Relaxed surfaces of AgHg2InSe4 (Cm)

Miller indices refer to the conventional cell with roughly a = 16.1 Å, b = 4.4 Å, c = 7.6 Å, beta = 117.4°. A slab's termination, or an adsorbate's site, needn't be the most stable one. Unless it was free, the lattice is the bulk crystal's, which may come from another functional.

A (20-1) slab (4 Ag, 8 Hg, 4 In and 16 Se atoms), relaxed in r2SCAN+rVV10 with the first 12 atoms held:
32
Lattice="8.3481 0 0 -2.2009 8.2856 0 0 0 27.424" pbc="T T F"
Se 0.677 0.18 11.752
Se -0.424 4.323 11.752
Se 3.596 3.173 12.079
Se 2.496 7.316 12.079
Hg 4.03 1.071 13.712
Hg 2.93 5.213 13.712
Ag 7.19 4.127 14.353
Ag 6.089 8.27 14.353
Se 6.408 1.702 14.792
Se 5.308 5.845 14.792
Se 2.212 0.588 15.5
Se 1.111 4.73 15.5
Se 1.525 2.335 8.248
Ag 1.672 4.803 8.256
Hg -1.623 6.319 8.251
Se 0.728 7.118 8.336
Ag 3.925 1.751 8.488
Se 6.386 1.676 8.664
Se 4.462 5.596 8.872
Hg 5.656 3.571 10.317
Hg 4.428 7.963 10.271
In 1.375 2.563 10.785
In 0.276 6.744 10.93
Hg 2.273 2.843 16.884
Hg 1.243 6.962 16.872
In 6.163 1.699 17.342
In 5.104 5.721 17.342
Se 3.377 7.548 18.303
Se 4.375 3.375 18.352
Se -0.031 2.518 18.646
Se -0.959 6.083 18.632
Hg 0.673 0.174 18.757

A (20-1) slab (2 Ag, 4 Hg, 2 In and 8 Se atoms), relaxed in r2SCAN+rVV10 with the first 6 atoms held:
16
Lattice="4.2865 0 0 2.1432 8.0683 0 0 0 26.7831" pbc="T T F"
Se 2.143 5.172 11.111
Se 2.143 0.693 11.438
Hg 4.286 0.573 13.071
Ag 2.143 4.411 13.712
Se 4.286 3.033 14.151
Se 2.143 6.76 14.859
Se 4.286 6.719 7.693
Ag 4.286 0.047 7.923
Se 4.286 2.572 8.093
Hg 2.143 2.946 9.495
In 4.286 6.46 10.217
Hg 4.286 7.539 16.133
In 4.286 2.829 16.669
Se 2.143 1.598 17.711
Se 4.286 5.16 17.92
Hg 2.143 4.36 19.342

A (11-1) slab (3 Ag, 6 Hg, 3 In and 12 Se atoms), relaxed in r2SCAN+rVV10 with the first 8 atoms held:
24
Lattice="8.1849 0 0 -3.8464 7.4092 0 0 0 23.2701" pbc="T T F"
Hg -1.981 4.038 10.914
Se 2.049 1.357 11.011
Se 3.861 5.247 11.029
Hg 0.406 7.231 11.099
In 0.109 0.178 12.176
Se 6.047 1.505 12.204
Se 0.011 4.978 12.324
Ag 2.207 3.56 12.356
Se -3.231 6.934 7.053
Se 2.673 3.425 7.243
Hg 4.939 2.67 7.915
Hg -1.135 5.79 7.938
Ag 1.295 1.544 8.532
In 3.187 5.673 8.459
Se 1.048 7.195 8.452
Se -0.894 3.242 8.598
Se -3.013 7.112 14.644
Se 3.339 3.526 14.761
Hg -0.402 5.758 14.799
Hg 5.53 1.705 14.865
In 1.184 2.257 15.073
Ag 2.818 5.994 15.385
Se -0.887 3.346 16.012
Se 0.859 7.252 16.429

A (001) slab (2 Ag, 4 Hg, 2 In and 8 Se atoms), relaxed in r2SCAN+rVV10 with the first 6 atoms held:
16
Lattice="4.2865 0 0 2.1432 7.8993 0 0 0 26.6382" pbc="T T F"
Se 4.286 1.658 11.752
Se 4.286 5.647 12.565
Hg 2.143 7.129 12.787
Ag 4.286 3.372 13.851
Se 2.143 2.954 15.236
Se 2.143 7.292 15.629
Ag 4.286 0.341 7.717
Se 4.286 7.509 8.642
Se 2.143 3.907 8.852
Hg 4.286 4.941 10.074
In 2.143 1.687 10.178
Hg 2.143 0.657 16.688
In 2.143 4.963 16.822
Se 4.286 5.012 18.398
Hg 4.286 2.464 18.938
Se 2.143 1.018 19.274
